Relaxed surfaces of HfTi2Ni2 (C2/m)

Miller indices refer to the conventional cell with roughly a = 12.3 Å, b = 3.1 Å, c = 8.5 Å, beta = 109.0°. A slab's termination, or an adsorbate's site, needn't be the most stable one. Unless it was free, the lattice is the bulk crystal's, which may come from another functional.

A (001) slab (4 Hf, 8 Ni and 8 Ti atoms), relaxed in r2SCAN:
20
Lattice="3.084 0 0 -1.542 6.2151 0 0 0 29.3899" pbc="T T F"
Ti 1.542 5.456 7.659
Ti 1.542 2.126 7.919
Ni 0 3.796 8.604
Ni 1.542 0.021 9.293
Hf 0 1.718 10.626
Hf 1.542 4.524 10.735
Ni 1.542 0.039 11.931
Ni 1.542 2.465 12.682
Ti 0 4.219 13.465
Ti 0 0.779 13.818
Ti 1.542 2.763 15.572
Ti 0 5.539 15.925
Ni 0 1.077 16.708
Ni 0 3.504 17.458
Hf 1.542 5.234 18.655
Hf 1.542 1.825 18.764
Ni 0 3.521 20.097
Ni 0 5.961 20.786
Ti 0 1.416 21.471
Ti 1.542 4.301 21.731

A (20-1) slab (6 Hf, 12 Ni and 12 Ti atoms), relaxed in r2SCAN:
30
Lattice="3.084 0 0 1.542 8.8146 0 0 0 31.7925" pbc="T T F"
Ti 3.084 4.389 8.001
Hf 3.084 0.614 8.595
Ni 1.542 2.773 8.736
Ni 3.084 7.482 9.557
Ti 1.542 5.455 9.946
Ni 1.542 1.094 10.59
Ti 3.084 3.174 10.776
Hf 1.542 8.166 11.668
Ni 3.084 6.024 11.8
Ti 1.542 4.501 12.971
Ti 1.542 1.716 13.145
Hf 3.084 6.97 14.331
Ni 3.084 0.334 14.421
Ti 3.084 3.099 15.345
Ni 1.542 5.11 15.404
Ti 1.542 0.72 16.447
Ni 1.542 7.523 16.388
Ni 1.542 3.485 17.371
Hf 3.084 5.664 17.462
Ti 3.084 2.103 18.648
Ti 1.542 8.132 18.822
Ni 3.084 6.609 19.992
Hf 1.542 4.467 20.125
Ti 1.542 0.645 21.016
Ni 3.084 2.725 21.202
Ti 1.542 7.179 21.846
Ni 3.084 5.152 22.235
Ni 3.084 1.046 23.057
Hf 1.542 3.205 23.197
Ti 3.084 8.245 23.792

A (10-1) slab (6 Hf, 12 Ni and 12 Ti atoms), relaxed in r2SCAN:
30
Lattice="3.084 0 0 0 12.6632 0 0 0 26.7762" pbc="T T F"
Ti 0 10.072 7.79
Hf 0 1.251 8.307
Ni 1.542 11.77 8.4
Ti 0 4.786 9.066
Ni 1.542 3.086 9.358
Ni 1.542 9.465 9.527
Ti 0 7.603 9.982
Ni 1.542 0.818 10.345
Hf 0 11.45 10.601
Ti 0 2.632 11.356
Ti 1.542 5.2 11.427
Hf 1.542 9.138 12.288
Ni 0 7.025 12.361
Ti 1.542 0.267 12.88
Ni 0 11.054 13.338
Ni 0 4.695 13.438
Ti 1.542 2.818 13.896
Ni 0 8.723 14.415
Hf 1.542 6.611 14.488
Ti 1.542 10.549 15.349
Ti 0 0.454 15.42
Hf 0 4.299 16.175
Ni 1.542 2.267 16.431
Ti 0 8.145 16.794
Ni 1.542 6.283 17.25
Ni 1.542 -0.001 17.418
Ti 0 10.962 17.711
Ni 1.542 3.979 18.376
Hf 0 1.835 18.47
Ti 0 5.676 18.986

A (112) slab (10 Hf, 20 Ni and 20 Ti atoms), relaxed in r2SCAN with the first 18 atoms held:
50
Lattice="6.4035 0 0 -1.1088 10.4453 0 0 0 25.381" pbc="T T F"
Ti 4.807 3.431 10.627
Ni 4.909 8.484 10.698
Hf 0.524 10.153 10.662
Ni 2.77 2.108 10.942
Ni 1.782 6.438 12.126
Ni 6.047 0.062 12.37
Ti -0.255 5.114 12.441
Hf 2.919 8.838 12.406
Ti 0.773 2.319 12.531
Ti 4.064 1.531 12.94
Ti 3.036 4.326 12.85
Ni 4.166 6.584 13.011
Hf -0.219 8.253 12.975
Ni 2.028 0.208 13.255
Ni 1.039 4.538 14.439
Hf 2.177 6.938 14.719
Ni 4.196 8.607 14.683
Ti 5.406 3.214 14.754
Ni 3.188 10.261 7.725
Hf 5.479 2.185 7.752
Ti 1.174 8.872 7.955
Ni 0.996 3.811 8.073
Ti 2.387 5.919 8.097
Hf 2.309 1.582 8.254
Ti 5.452 5.259 8.366
Ti 4.527 8.03 8.398
Ni -0.753 10.32 8.416
Ni 3.522 3.846 8.689
Ni 2.52 8.354 9.802
Ni 0.39 1.973 9.958
Hf 4.738 0.341 10.098
Ti 0.499 6.95 10.063
Ti 1.551 4.212 10.331
Ti 3.768 6.188 10.512
Ti 0.042 0.458 14.869
Ti 2.258 2.434 15.05
Hf 5.475 6.304 15.284
Ti 2.201 10.141 15.318
Ni 3.42 4.673 15.423
Ni 0.181 8.737 15.579
Ni 0.287 2.8 16.692
Ti 4.761 1.387 17.015
Ni 3.453 6.771 16.965
Ti 4.577 9.061 16.983
Hf 1.501 5.063 17.127
Ti 1.422 0.727 17.284
Ni 2.814 2.834 17.308
Ti 1.527 8.219 17.426
Hf 4.734 4.46 17.629
Ni -0.488 6.83 17.656

A (40-3) slab (10 Hf, 20 Ni and 20 Ti atoms), relaxed in r2SCAN:
50
Lattice="3.084 0 0 1.542 20.9161 0 0 0 27.4837" pbc="T T F"
Hf 3.084 1.14 7.679
Ti 1.542 18.16 7.823
Ni 3.084 19.937 8.13
Ti 3.084 4.895 8.153
Ni 1.542 3.131 8.41
Ni 3.084 17.85 9.641
Ni 1.542 1.016 9.749
Hf 1.542 9.388 9.877
Ti 1.542 13.105 10.015
Ti 1.542 5.279 10.313
Ni 3.084 7.288 10.355
Ti 1.542 16.108 10.43
Hf 1.542 19.984 10.354
Ti 3.084 2.901 10.489
Ni 3.084 11.449 10.537
Ni 3.084 9.403 11.925
Ni 3.084 5.321 12.236
Ti 3.084 13.953 12.242
Ti 1.542 0.87 12.414
Hf 3.084 18.022 12.452
Hf 1.542 7.454 12.589
Ti 1.542 11.426 12.587
Ni 1.542 15.953 12.854
Ti 1.542 3.54 12.986
Ni 1.542 20.064 13.166
Ni 1.542 13.864 14.318
Ti 3.084 9.472 14.497
Ni 1.542 17.975 14.63
Ti 3.084 1.586 14.897
Hf 3.084 5.558 14.894
Hf 3.084 15.906 15.032
Ti 3.084 12.142 15.069
Ni 1.542 7.691 15.247
Ti 3.084 19.975 15.242
Ni 1.542 3.609 15.559
Ni 1.542 1.563 16.946
Ti 1.542 10.111 16.994
Ni 1.542 5.724 17.129
Hf 1.542 13.944 17.13
Ti 1.542 17.821 17.054
Ti 3.084 7.733 17.171
Ti 1.542 20.823 17.468
Hf 3.084 3.624 17.607
Ni 3.084 11.996 17.735
Ni 3.084 16.078 17.843
Ni 3.084 9.881 19.074
Ti 1.542 8.117 19.331
Ni 3.084 13.991 19.354
Ti 1.542 15.768 19.661
Hf 1.542 11.872 19.805

A (20-3) slab (8 Hf, 16 Ni and 16 Ti atoms), relaxed in r2SCAN:
40
Lattice="3.084 0 0 1.542 17.8962 0 0 0 28.3302" pbc="T T F"
Ti 3.084 10.231 7.786
Ni 1.542 11.718 8.778
Hf 3.084 13.82 9.15
Ni 1.542 9.19 9.33
Ti 3.084 7.367 9.406
Ti 1.542 4.707 10.503
Ni 1.542 15.375 10.572
Ti 3.084 17.099 10.639
Hf 3.084 10.895 10.841
Ni 1.542 12.944 11.046
Ni 3.084 6.177 11.588
Hf 1.542 8.302 12.014
Ti 1.542 1.774 12.137
Ni 3.084 3.695 12.103
Ti 3.084 14.493 12.42
Ti 1.542 16.996 13.023
Ti 1.542 11.843 13.391
Ni 3.084 9.91 13.456
Hf 1.542 5.35 13.657
Ni 3.084 7.4 13.97
Ni 1.542 0.657 14.36
Hf 3.084 2.707 14.674
Ti 1.542 14.11 14.939
Ni 3.084 16.044 14.874
Ti 1.542 8.957 15.307
Ti 3.084 11.46 15.91
Ni 1.542 4.362 16.227
Ti 3.084 6.283 16.193
Hf 1.542 17.651 16.317
Ni 1.542 1.88 16.742
Ni 1.542 13.009 17.284
Hf 3.084 15.058 17.489
Ti 3.084 8.854 17.691
Ti 3.084 3.35 17.827
Ni 1.542 10.578 17.758
Ti 1.542 0.69 18.924
Ni 1.542 16.763 19
Hf 3.084 12.133 19.18
Ni 1.542 14.235 19.552
Ti 3.084 15.722 20.544
